Relaxed structures from a DFT study of an O vacancy holding one H in amorphous In-Ga-Zn oxide (In:Ga:Zn = 2:3:1)

They can include metastable forms and reference structures, such as a clean host or a free molecule. Learned potentials proposed many of the starting structures, and made any amorphous part.

A periodic cell (Ga36HIn24O101Zn12, charge +1), relaxed in r2SCAN:
174
Lattice="12.9229 0 0 0 12.9229 0 0 0 12.9229" pbc="T T T"
Zn 12.562 3.529 0.009
O 3.529 2.327 0.095
O 7.437 8.415 0.138
Ga 2.878 4.084 0.226
Zn 6.286 4.502 0.449
O 1.162 4.611 0.498
O 1.758 7.787 0.55
O 8.648 2.687 0.698
Zn 1.324 11.419 0.713
O 8.134 5.521 0.835
Ga 9.585 4.25 0.866
Ga 12.17 8.843 0.997
Zn 10.183 11.452 1.014
O 6.254 1.151 1.089
O 4.559 8.419 1.148
Ga 2.915 9.095 1.141
O 5.662 11.023 1.102
O 3.587 12.602 1.123
O 10.431 9.546 1.171
Ga 2.592 1.184 1.321
O 11.648 2.343 1.31
Ga 7.028 12.323 1.291
O 0.971 0.321 1.432
Ga 12.103 0.601 1.418
Zn 4.774 6.613 1.468
O 3.691 5.072 1.588
O 8.829 12.843 1.603
In 1.074 6.238 1.807
In 6.397 9.151 1.812
Ga 7.332 2.385 1.923
O 12.124 7.23 1.875
O 0.147 10.231 1.865
O 6.174 3.794 2.185
O 2.626 2.605 2.516
O 8.149 10.037 2.606
O 2.866 10.248 2.594
O 11.265 12.308 2.587
O 9.954 4.368 2.711
Zn 7.831 6.059 2.726
O 6.295 7.21 2.747
Ga 9.637 9.03 2.814
O 12.864 4.657 2.917
In 4.462 11.585 2.885
Zn 11.537 3.022 3.078
In 4.254 3.811 3.202
O 6.541 12.392 3.197
In 11.153 6.074 3.312
O 2.107 7.156 3.406
O 9.355 7.251 3.356
Ga 1.264 3.47 3.456
Ga 12.313 10.771 3.506
In 9.523 0.291 3.554
O 7.95 1.945 3.617
O 0.207 2.113 3.95
O 5.674 9.883 3.879
Zn 2.283 9.113 3.984
O 10.843 9.746 4.047
O 4.2 0.334 4.2
Zn 7.375 10.827 4.234
In 6.162 1.068 4.501
O 10.508 1.915 4.508
O 2.486 4.359 4.517
O 4.712 5.814 4.461
O 7.561 5.198 4.577
In 5.467 7.928 4.587
In 9.013 3.492 4.679
O 5.418 3.032 4.774
Ga 2.913 6.25 4.779
O 0.624 9.675 4.826
O 12.53 12.027 4.876
O 12.286 6.462 4.961
O 8.773 11.973 5.018
O 10.126 5.179 5.337
O 3.547 8.318 5.346
Ga 5.957 4.688 5.382
In 12.358 1.105 5.507
In 8.648 6.756 5.625
O 8.601 8.843 5.665
H 0.048 3.941 5.856
O 2.79 11.051 5.934
In 3.28 0.52 5.978
In 0.401 7.819 6.005
Ga 0.971 11.335 5.951
In 10.429 9.765 6.134
Ga 11.793 5.156 6.259
O 6.736 0.543 6.433
O 2.066 6.205 6.411
O 6.511 7.531 6.372
O 1.289 0.408 6.471
O 8.123 3.254 6.631
In 1.756 4.072 6.722
O 3.219 2.562 6.827
Ga 3.266 9.462 6.83
Ga 8.407 12.255 6.825
O 7.049 10.867 7.034
O 5.506 4.963 7.104
O 11.863 8.717 7.161
Ga 7.473 9.027 7.303
O 10.013 11.384 7.38
O 11.675 1.179 7.47
O 10.95 3.906 7.481
O 12.702 6.093 7.545
O 1.679 8.652 7.516
Ga 7.281 1.875 7.61
O 0.047 11.12 7.559
O 8.692 6.06 7.665
Ga 9.176 4.291 7.779
Ga 5.537 11.694 7.796
O 4.121 12.918 7.794
Ga 5.672 6.597 7.98
O 4.584 10.091 7.973
O 8.707 0.778 8.066
O 4.039 7.485 8.186
Zn 1.947 1.22 8.303
O 0.851 2.845 8.323
Ga 2.328 6.773 8.277
O 9.085 9.021 8.266
Ga 12.159 12.551 8.336
In 4.382 3.568 8.362
Ga 0.079 9.506 8.506
Ga 11.963 2.811 8.561
O 2.62 4.845 8.627
O 6.239 2.685 8.852
O 6.664 7.994 8.895
Ga 9.858 10.608 9.128
O 6.142 12.683 9.239
Ga 12.446 6.111 9.331
O 0.74 0.075 9.437
In 8.856 7.263 9.433
O 8.993 3.752 9.533
Ga 9.701 0.9 9.613
O 3.365 2.049 9.612
O 5.394 5.368 9.635
Ga 4.403 0.466 9.737
O 1.102 7.024 9.741
In 4.828 8.921 9.708
O 11.468 9.768 9.655
O 10.896 12.382 9.701
O 1.353 9.843 9.89
O 12.408 4.382 9.952
O 10.934 6.86 10.012
O 8.343 11.163 10.014
O 11.095 2.072 10.075
In 1.636 3.626 10.239
In 7.057 4.103 10.253
Ga 1.594 11.577 10.442
O 3.362 12.017 10.488
Zn 10.547 4.068 10.712
Ga 7.239 12.594 10.758
O 7.998 5.954 10.874
O 3.661 7.68 10.944
Ga 11.097 8.485 10.937
O 8.483 1.064 10.971
Ga 4.394 6 11.09
O 9.278 8.588 11.11
O 5.678 10.172 11.096
In 12.438 0.669 11.236
O 3.136 4.692 11.427
In 1.637 8.356 11.401
O 5.397 0.371 11.488
In 7.728 9.889 11.614
O 0.658 2.399 11.663
O 6.122 3.296 11.917
O 0.591 11.954 11.905
O 12.466 8.567 12.119
In 4.391 11.421 12.3
Ga 7.511 6.744 12.427
O 10.847 4.46 12.533
O 5.65 6.135 12.531
O 7.675 11.824 12.469
Ga 5.262 1.816 12.569
O 2.624 10.197 12.59
O 11.038 0.081 12.809
Zn 9.274 1.013 12.787

A periodic cell (Ga36HIn24O101Zn12, charge +1), relaxed in HSE06:
174
Lattice="12.9229 0 0 0 12.9229 0 0 0 12.9229" pbc="T T T"
Zn 12.571 3.548 0.019
O 3.538 2.338 0.112
O 7.411 8.414 0.126
Ga 2.879 4.092 0.227
Zn 6.313 4.49 0.428
O 1.172 4.629 0.513
O 1.754 7.803 0.539
O 8.659 2.693 0.723
Zn 1.331 11.433 0.719
O 8.136 5.527 0.833
Ga 9.589 4.259 0.877
Ga 12.169 8.85 0.995
Zn 10.202 11.47 1.019
O 6.271 1.157 1.063
Ga 2.92 9.102 1.13
O 5.655 11.023 1.1
O 3.592 12.61 1.133
O 4.552 8.414 1.163
O 10.439 9.561 1.184
Ga 2.604 1.192 1.333
O 11.682 2.358 1.331
Ga 7.018 12.328 1.276
O 0.979 0.339 1.43
Ga 12.113 0.617 1.422
Zn 4.788 6.609 1.468
O 3.697 5.07 1.585
O 8.823 12.836 1.601
In 1.079 6.258 1.804
In 6.387 9.152 1.804
Ga 7.327 2.383 1.926
O 12.136 7.241 1.877
O 0.138 10.242 1.866
O 6.156 3.777 2.16
O 2.63 2.606 2.532
O 8.136 10.011 2.606
O 2.87 10.244 2.591
O 11.264 12.334 2.589
O 9.973 4.39 2.714
Zn 7.85 6.092 2.729
O 6.3 7.222 2.755
Ga 9.64 9.037 2.816
O 12.885 4.682 2.929
In 4.457 11.588 2.877
Zn 11.55 3.041 3.092
In 4.254 3.817 3.189
O 6.52 12.416 3.175
In 11.17 6.088 3.312
O 9.382 7.258 3.348
O 2.11 7.153 3.403
In 9.513 0.302 3.546
Ga 1.277 3.49 3.464
Ga 12.311 10.775 3.503
O 7.944 1.954 3.619
O 5.663 9.887 3.866
O 0.21 2.162 4
Zn 2.281 9.112 3.984
O 10.83 9.776 4.052
O 4.212 0.305 4.234
Zn 7.356 10.855 4.192
In 6.155 1.074 4.502
O 10.506 1.909 4.494
O 2.504 4.365 4.521
O 4.711 5.83 4.459
O 7.566 5.197 4.582
In 5.465 7.942 4.584
O 5.423 3.043 4.748
In 9.021 3.489 4.681
Ga 2.912 6.256 4.781
O 0.619 9.661 4.834
O 12.576 12.036 4.85
O 12.262 6.479 4.976
O 8.746 11.993 4.996
O 10.125 5.168 5.349
O 3.549 8.315 5.349
Ga 5.947 4.7 5.366
In 12.372 1.09 5.499
In 8.648 6.725 5.646
O 8.622 8.791 5.694
H 0.069 3.96 5.876
In 3.282 0.492 5.993
In 0.386 7.822 6.021
O 2.781 11.028 5.956
Ga 0.971 11.318 5.954
In 10.417 9.749 6.127
Ga 11.793 5.17 6.271
O 6.761 0.564 6.414
O 2.053 6.2 6.409
O 6.498 7.533 6.363
O 1.299 0.399 6.478
O 8.16 3.25 6.632
In 1.774 4.062 6.716
O 3.221 2.551 6.825
Ga 3.253 9.439 6.844
Ga 8.378 12.248 6.807
O 7.026 10.851 7.034
O 5.504 4.957 7.093
O 11.857 8.739 7.155
Ga 7.468 9.009 7.303
O 9.963 11.351 7.354
O 11.698 1.178 7.453
O 10.963 3.913 7.489
O 1.662 8.644 7.527
Ga 7.304 1.881 7.599
O 12.681 6.124 7.552
O 0.037 11.127 7.557
O 8.701 6.054 7.677
Ga 9.19 4.29 7.787
Ga 5.523 11.651 7.83
O 4.141 12.9 7.79
Ga 5.651 6.592 7.965
O 4.556 10.068 8.004
O 8.703 0.761 8.068
O 4.021 7.47 8.187
Zn 1.951 1.228 8.304
O 0.857 2.85 8.329
In 4.387 3.553 8.348
Ga 2.314 6.758 8.274
O 9.053 9.008 8.296
Ga 12.185 12.568 8.342
Ga 0.06 9.519 8.508
Ga 11.971 2.806 8.552
O 2.623 4.83 8.615
O 6.252 2.698 8.824
O 6.641 7.976 8.882
Ga 9.847 10.603 9.11
Ga 12.438 6.114 9.337
O 6.135 12.655 9.254
O 0.748 0.075 9.45
In 8.853 7.255 9.443
O 8.988 3.763 9.539
Ga 9.708 0.876 9.606
O 3.384 2.04 9.599
O 5.382 5.355 9.629
O 11.445 9.755 9.65
Ga 4.403 0.453 9.739
In 4.83 8.892 9.716
O 10.898 12.366 9.667
O 1.107 7 9.752
O 12.409 4.385 9.943
O 1.322 9.841 9.906
O 10.929 6.862 10.018
O 8.355 11.157 10.03
O 11.105 2.051 10.055
In 1.632 3.638 10.228
In 7.049 4.108 10.235
Ga 1.595 11.57 10.457
O 3.359 12.013 10.493
Zn 10.555 4.055 10.709
Ga 7.248 12.585 10.758
O 7.971 5.961 10.866
O 3.654 7.667 10.94
Ga 11.081 8.484 10.941
O 8.502 1.039 10.971
Ga 4.39 5.987 11.085
O 9.264 8.571 11.127
O 5.671 10.149 11.095
In 12.462 0.689 11.242
O 3.125 4.686 11.424
In 1.627 8.343 11.395
O 5.385 0.371 11.488
O 0.656 2.424 11.649
In 7.719 9.882 11.608
O 6.14 3.286 11.898
O 0.595 11.975 11.909
O 12.453 8.568 12.118
In 4.399 11.418 12.293
Ga 7.501 6.744 12.424
O 10.839 4.445 12.533
O 5.645 6.122 12.527
O 7.654 11.808 12.463
Ga 5.263 1.82 12.559
O 2.634 10.212 12.591
O 11.057 0.113 12.808
Zn 9.277 1.026 12.791

A periodic cell (Ga36HIn24O101Zn12, net moment 1 μB), relaxed in r2SCAN:
174
Lattice="12.9229 0 0 0 12.9229 0 0 0 12.9229" pbc="T T T"
O 3.528 2.306 0.122
O 7.398 8.436 0.123
Ga 2.823 4.038 0.191
Zn 5.993 4.543 0.517
O 1.146 4.623 0.539
O 8.676 2.69 0.641
O 1.729 7.745 0.567
Ga 9.465 4.341 0.701
O 8.072 5.58 0.796
Zn 1.266 11.377 0.796
Zn 10.406 11.521 0.899
O 11.754 2.136 1.042
Ga 12.15 8.784 1.013
O 6.294 1.163 1.076
O 5.68 11.018 1.115
O 3.724 12.644 1.14
O 4.492 8.474 1.159
Ga 2.813 9.087 1.236
O 10.456 9.575 1.204
Ga 7.041 12.315 1.285
Ga 2.673 1.162 1.389
O 3.869 4.966 1.437
Zn 4.656 6.68 1.462
O 1.12 0.222 1.646
O 8.844 12.78 1.585
In 6.368 9.156 1.805
Ga 7.371 2.414 1.883
In 1.074 6.198 1.912
O 12.102 7.149 1.851
O 0.178 10.117 1.905
Ga 12.394 0.77 2.094
O 6.233 3.809 2.227
O 2.536 2.591 2.542
Zn 11.435 3.258 2.57
O 9.887 4.433 2.575
O 8.108 10.018 2.639
O 2.84 10.297 2.647
O 11.333 12.257 2.61
Zn 7.797 6.09 2.69
O 6.248 7.208 2.699
Ga 9.638 9.094 2.834
In 4.465 11.6 2.924
O 12.848 4.566 2.997
In 4.203 3.831 3.205
O 6.531 12.392 3.195
In 11.09 6.101 3.319
O 2.202 7.247 3.326
O 9.32 7.292 3.353
In 9.542 0.2 3.505
O 8.051 1.939 3.592
O 12.421 1.912 3.635
Ga 12.437 10.65 3.585
Ga 1.17 3.288 3.656
O 5.639 9.863 3.893
O 10.841 9.801 4.09
Zn 2.413 9.27 4.187
O 4.207 0.333 4.282
O 2.469 4.54 4.28
Zn 7.334 10.806 4.258
In 6.187 1.058 4.487
O 4.738 5.792 4.465
In 8.885 3.582 4.628
O 7.518 5.259 4.577
In 5.503 7.889 4.566
O 5.461 3.024 4.713
O 0.073 12.04 4.715
Ga 2.924 6.318 4.755
O 0.584 9.549 4.867
O 12.201 6.499 4.954
O 8.715 11.988 5
O 1.521 2.322 5.231
O 10.101 5.154 5.274
Ga 5.919 4.671 5.411
O 3.599 8.133 5.383
In 12.834 1.041 5.536
In 8.642 6.776 5.633
O 8.587 8.856 5.657
H 12.874 3.994 5.758
O 2.856 10.633 5.853
In 3.27 1.03 5.95
In 0.367 7.763 6.05
Ga 1.153 11.239 6.038
Ga 11.79 5.103 6.213
In 10.428 9.707 6.176
O 6.727 0.571 6.432
O 2.03 6.144 6.391
O 6.502 7.589 6.395
O 8.094 3.27 6.619
In 1.83 4.004 6.626
O 1.522 0.135 6.708
O 3.598 2.907 6.784
Ga 8.367 12.267 6.807
Ga 3.338 9.195 6.954
O 6.981 10.884 6.98
O 5.629 5.006 7.153
O 11.822 8.646 7.223
O 11.763 1.112 7.327
Ga 7.446 9.07 7.296
O 9.944 11.35 7.334
O 10.921 3.845 7.44
O 12.646 6.066 7.53
O 12.902 11.055 7.509
Ga 7.262 1.889 7.624
O 8.744 6.069 7.649
O 1.634 8.556 7.587
O 4.083 0.069 7.713
Ga 5.438 11.719 7.711
Ga 9.17 4.282 7.777
O 8.708 0.797 8.031
Ga 5.664 6.649 7.97
O 4.563 10.091 8.041
O 3.986 7.508 8.142
O 0.902 2.747 8.22
Ga 2.259 6.723 8.292
O 9.043 9.021 8.267
Ga 12.123 12.506 8.317
Zn 1.917 1.022 8.462
Ga 11.991 2.734 8.456
In 4.44 3.672 8.492
Ga 0.038 9.479 8.534
O 2.586 4.852 8.643
O 6.266 2.688 8.914
O 6.63 7.999 8.927
Ga 9.819 10.632 9.12
O 6.081 12.65 9.195
Ga 12.4 6.087 9.315
In 8.837 7.262 9.432
O 0.612 0.005 9.534
O 8.989 3.772 9.534
Ga 9.664 0.875 9.616
O 3.323 2.024 9.582
O 10.798 12.33 9.592
Ga 4.372 0.443 9.708
O 5.363 5.37 9.659
O 11.422 9.762 9.664
O 1.048 6.981 9.782
In 4.832 8.947 9.766
O 12.416 4.33 9.871
O 1.288 9.833 9.939
O 11.11 2.02 9.985
O 10.904 6.843 10.025
O 8.276 11.156 9.985
In 1.623 3.595 10.15
In 7.075 4.086 10.318
Ga 1.532 11.552 10.54
O 3.306 12.011 10.494
Zn 10.589 3.974 10.649
Ga 7.179 12.607 10.712
O 8.38 1.119 10.892
O 7.961 5.964 10.868
O 3.609 7.676 10.901
Ga 11.065 8.477 10.942
Ga 4.332 5.997 11.089
O 9.247 8.589 11.114
O 5.658 10.181 11.157
In 12.381 0.692 11.406
O 3.097 4.662 11.402
In 1.599 8.324 11.432
O 5.354 0.382 11.454
O 0.693 2.406 11.61
In 7.733 9.933 11.64
O 6.064 3.332 11.962
O 0.601 12.001 12.026
O 12.429 8.552 12.13
In 4.36 11.415 12.333
Ga 7.424 6.768 12.4
O 7.615 11.88 12.426
O 10.842 4.437 12.474
O 5.588 6.191 12.501
O 10.792 12.855 12.498
Ga 5.262 1.796 12.573
Zn 9.221 0.977 12.736
O 2.585 10.195 12.651
Zn 12.592 3.541 12.835

A periodic cell (Ga36HIn24O101Zn12, net moment 1 μB), relaxed in HSE06:
174
Lattice="12.9229 0 0 0 12.9229 0 0 0 12.9229" pbc="T T T"
O 3.535 2.322 0.134
O 7.377 8.434 0.114
Ga 2.829 4.053 0.195
Zn 6.046 4.534 0.491
O 1.152 4.636 0.545
O 1.725 7.768 0.559
O 8.676 2.7 0.661
Ga 9.474 4.342 0.715
O 8.068 5.576 0.791
Zn 1.274 11.395 0.8
Zn 10.427 11.553 0.905
O 6.306 1.165 1.048
Ga 12.158 8.795 1.011
O 11.769 2.169 1.073
O 5.673 11.022 1.116
O 3.724 12.651 1.148
O 4.491 8.467 1.17
Ga 2.826 9.1 1.222
O 10.47 9.595 1.206
Ga 7.034 12.321 1.269
Ga 2.683 1.173 1.396
O 3.843 4.984 1.451
Zn 4.683 6.672 1.462
O 1.12 0.251 1.628
O 8.835 12.78 1.584
In 6.358 9.161 1.795
Ga 7.361 2.408 1.884
In 1.083 6.212 1.902
O 12.12 7.162 1.857
O 0.171 10.137 1.906
Ga 12.404 0.797 2.109
O 6.2 3.784 2.199
O 2.553 2.588 2.562
Zn 11.461 3.28 2.606
O 9.913 4.46 2.575
O 8.099 9.997 2.633
O 2.853 10.291 2.648
O 11.33 12.298 2.619
Zn 7.828 6.139 2.687
O 6.259 7.224 2.707
Ga 9.644 9.106 2.821
In 4.462 11.608 2.917
O 12.88 4.582 3.019
In 4.205 3.84 3.193
O 6.51 12.419 3.178
In 11.109 6.119 3.319
O 2.188 7.229 3.335
O 9.351 7.305 3.333
In 9.533 0.222 3.497
O 8.037 1.957 3.594
Ga 12.443 10.652 3.591
O 12.452 1.922 3.655
Ga 1.191 3.292 3.675
O 5.632 9.869 3.88
O 10.834 9.825 4.084
Zn 2.411 9.269 4.19
Zn 7.32 10.837 4.214
O 4.215 0.317 4.308
O 2.498 4.524 4.31
In 6.178 1.068 4.489
O 4.738 5.811 4.456
In 8.879 3.587 4.632
O 7.523 5.263 4.577
In 5.497 7.905 4.561
O 5.462 3.039 4.697
O 0.078 12.035 4.724
Ga 2.92 6.314 4.76
O 0.578 9.542 4.865
O 12.174 6.514 4.972
O 8.7 12.005 4.979
O 1.529 2.321 5.249
O 10.097 5.145 5.281
Ga 5.909 4.687 5.394
O 3.599 8.127 5.383
In 12.857 1.034 5.536
In 8.645 6.746 5.657
O 8.611 8.804 5.682
H 12.888 4.002 5.774
O 2.839 10.606 5.872
In 3.28 1.014 5.965
Ga 1.151 11.233 6.047
In 0.349 7.768 6.058
Ga 11.791 5.11 6.221
In 10.42 9.707 6.151
O 6.748 0.59 6.413
O 2.014 6.134 6.392
O 6.489 7.596 6.383
O 8.127 3.267 6.619
In 1.85 3.992 6.628
O 1.536 0.13 6.709
O 3.6 2.883 6.797
Ga 8.343 12.262 6.789
Ga 3.321 9.169 6.965
O 6.961 10.871 6.982
O 5.619 5.01 7.138
O 11.815 8.679 7.205
O 11.788 1.107 7.316
Ga 7.444 9.057 7.291
O 9.897 11.315 7.313
O 10.933 3.847 7.446
O 12.621 6.093 7.537
O 12.912 11.064 7.522
Ga 7.283 1.892 7.611
O 1.613 8.543 7.595
O 4.098 0.048 7.714
O 8.747 6.059 7.661
Ga 5.423 11.678 7.742
Ga 9.184 4.278 7.784
Ga 5.642 6.652 7.949
O 8.704 0.78 8.029
O 3.963 7.492 8.136
O 4.535 10.067 8.065
O 0.906 2.748 8.228
Ga 2.242 6.706 8.286
O 9.009 9.005 8.295
Ga 12.144 12.517 8.326
Ga 11.997 2.728 8.449
Zn 1.917 1.027 8.47
In 4.446 3.661 8.485
Ga 0.02 9.487 8.536
O 2.587 4.836 8.636
O 6.28 2.701 8.886
O 6.601 7.982 8.916
Ga 9.808 10.619 9.101
O 6.073 12.622 9.21
Ga 12.393 6.085 9.322
In 8.834 7.254 9.44
O 0.618 0.003 9.546
O 8.983 3.779 9.538
Ga 9.67 0.851 9.607
O 3.337 2.016 9.578
O 10.794 12.31 9.556
Ga 4.371 0.43 9.709
O 5.348 5.35 9.653
O 11.401 9.743 9.659
O 1.051 6.956 9.79
In 4.833 8.925 9.774
O 12.417 4.329 9.865
O 11.114 2.001 9.965
O 10.899 6.843 10.027
O 1.263 9.824 9.956
O 8.287 11.146 9.999
In 1.62 3.6 10.144
In 7.067 4.093 10.296
O 3.302 12.008 10.499
Zn 10.595 3.954 10.645
Ga 1.535 11.54 10.552
Ga 7.186 12.594 10.711
O 8.394 1.092 10.887
O 7.934 5.971 10.856
O 3.605 7.664 10.897
Ga 11.05 8.472 10.947
Ga 4.329 5.984 11.083
O 9.235 8.57 11.13
O 5.65 10.161 11.158
In 12.403 0.702 11.412
O 3.086 4.661 11.402
In 1.588 8.305 11.424
O 5.344 0.381 11.455
O 0.684 2.421 11.596
In 7.724 9.923 11.632
O 6.079 3.322 11.939
O 0.6 12.005 12.025
O 12.419 8.544 12.13
In 4.369 11.419 12.328
Ga 7.42 6.769 12.395
O 7.599 11.86 12.421
O 10.831 4.428 12.469
O 5.585 6.179 12.496
O 10.812 12.891 12.497
Ga 5.261 1.802 12.561
Zn 9.223 0.991 12.735
O 2.599 10.217 12.655
Zn 12.595 3.555 12.841

A periodic cell (Ga36HIn24O101Zn12, charge -1), relaxed in r2SCAN:
174
Lattice="12.9229 0 0 0 12.9229 0 0 0 12.9229" pbc="T T T"
O 11.074 0.309 0.013
O 3.513 2.418 0.12
O 7.338 8.423 0.1
Ga 2.75 4.146 0.268
Zn 6.513 4.472 0.338
O 8.522 2.657 0.641
O 1.822 7.746 0.551
O 8.176 5.512 0.708
O 1.005 4.481 0.85
Zn 1.379 11.576 0.772
Ga 9.711 4.042 0.892
Ga 12.19 9.007 0.979
O 0.861 0.628 1.148
O 6.177 1.139 1.082
O 11.377 2.779 1.149
O 5.591 11.009 1.121
Zn 10.451 11.641 1.108
O 3.367 12.488 1.059
Ga 2.592 1.206 1.223
Ga 2.915 9.105 1.173
O 10.46 9.708 1.197
Ga 6.991 12.308 1.299
Zn 4.915 6.529 1.425
O 4.483 8.339 1.52
O 3.58 5.156 1.574
O 8.805 12.802 1.616
Ga 12.092 1.12 1.678
In 6.393 9.13 1.828
O 0.129 10.437 1.833
Ga 7.265 2.372 1.941
In 1.121 6.347 1.919
O 12.232 7.47 1.954
O 6.127 3.808 2.076
Zn 12.286 3.935 2.422
O 8.125 10.003 2.632
O 2.803 10.275 2.62
O 2.951 2.205 2.73
O 9.515 4.484 2.737
Zn 8.004 5.943 2.679
O 6.449 7.123 2.696
O 11.331 12.614 2.683
Ga 9.691 9.121 2.846
In 4.421 11.567 2.945
In 4.277 3.867 3.124
O 12.84 2.237 3.236
In 11.185 6.089 3.175
O 6.46 12.382 3.179
O 9.463 7.318 3.358
In 9.473 0.308 3.579
O 7.898 1.908 3.609
Ga 12.454 10.842 3.572
O 1.821 7.232 3.679
Ga 1.579 2.812 3.77
O 5.659 9.831 3.887
O 2.365 4.436 4.109
O 10.834 10.001 4.061
Zn 2.426 9.298 4.205
Zn 7.325 10.809 4.235
O 4.713 5.718 4.401
O 4.205 0.152 4.451
In 5.532 7.817 4.486
In 6.122 1.02 4.551
In 9.063 3.445 4.611
O 7.548 5.215 4.624
O 10.419 1.796 4.707
O 5.429 3.004 4.696
O 0.11 12.201 4.73
Ga 2.927 6.204 4.754
O 0.545 9.682 4.791
O 8.671 11.975 4.989
O 11.94 6.509 5.067
In 12.358 1.196 5.227
O 3.638 8.084 5.33
O 1.342 2.126 5.445
Ga 5.98 4.616 5.396
In 8.678 6.725 5.63
H 12.781 3.981 5.74
O 9.98 5.006 5.706
O 8.658 8.801 5.682
In 0.421 7.775 5.761
O 2.821 10.585 5.825
In 3.187 0.91 6.05
Ga 1.144 11.313 6.06
In 10.506 9.679 6.151
Ga 11.773 5.117 6.345
O 2.054 6.011 6.349
O 6.482 7.598 6.352
O 6.76 0.521 6.463
O 8.073 3.21 6.588
In 1.664 3.944 6.737
O 3.466 2.871 6.762
Ga 8.388 12.243 6.802
O 1.569 0.005 6.945
Ga 3.36 9.144 6.913
O 7.019 10.848 7.012
O 5.553 5.009 7.107
O 11.873 8.498 7.118
O 11.761 1.018 7.296
Ga 7.474 9.029 7.272
O 9.969 11.319 7.32
O 1.615 8.472 7.421
O 12.819 10.954 7.447
Ga 7.296 1.87 7.626
Ga 9.179 4.313 7.63
O 4.212 0.099 7.747
O 11.004 3.928 7.742
O 12.855 5.878 7.654
O 8.579 6.071 7.698
Ga 5.496 11.694 7.735
Ga 5.645 6.663 7.908
O 4.544 10.092 8.019
O 8.716 0.75 8.08
O 3.944 7.495 8.111
Ga 2.189 6.685 8.207
O 9.045 9.015 8.298
Ga 12.156 12.431 8.288
Ga 11.923 2.515 8.403
O 0.813 2.755 8.37
In 4.4 3.662 8.418
Ga 0.063 9.348 8.439
Zn 1.893 1.053 8.539
O 2.565 4.833 8.672
O 6.208 2.645 8.863
O 6.604 8.004 8.883
Ga 9.856 10.603 9.101
O 6.122 12.59 9.26
O 8.935 3.728 9.419
Ga 12.47 6.058 9.417
In 8.849 7.254 9.423
Ga 9.706 0.839 9.634
O 3.315 2.035 9.6
O 5.305 5.349 9.64
O 11.458 9.696 9.602
O 10.842 12.294 9.62
O 0.586 12.909 9.553
Ga 4.407 0.458 9.689
In 4.839 8.937 9.735
O 1.072 7.084 9.753
O 1.358 9.798 9.802
O 11.134 2.012 10.033
O 10.925 6.849 9.968
O 8.361 11.136 10.049
In 1.636 3.619 10.212
In 7.048 4.125 10.175
O 12.551 4.497 10.365
Zn 10.485 4.036 10.549
Ga 1.544 11.492 10.457
O 3.294 12.038 10.465
Ga 7.218 12.567 10.745
O 7.911 5.984 10.796
O 3.684 7.684 10.944
Ga 11.102 8.455 10.928
O 8.475 1.027 10.969
Ga 4.366 5.985 11.127
O 5.683 10.179 11.126
O 9.282 8.525 11.175
In 12.534 0.677 11.434
In 1.66 8.361 11.397
O 5.32 0.408 11.474
O 2.975 4.802 11.504
In 7.756 9.896 11.64
O 0.734 2.429 11.71
O 6.069 3.32 11.826
O 0.564 11.822 11.948
O 12.475 8.601 12.117
In 4.371 11.426 12.269
O 10.657 4.589 12.358
Ga 7.557 6.755 12.396
Ga 5.247 1.866 12.545
Zn 12.469 3.818 12.486
O 5.648 6.121 12.521
O 7.587 11.841 12.464
O 2.674 10.111 12.554
Zn 9.215 0.979 12.801
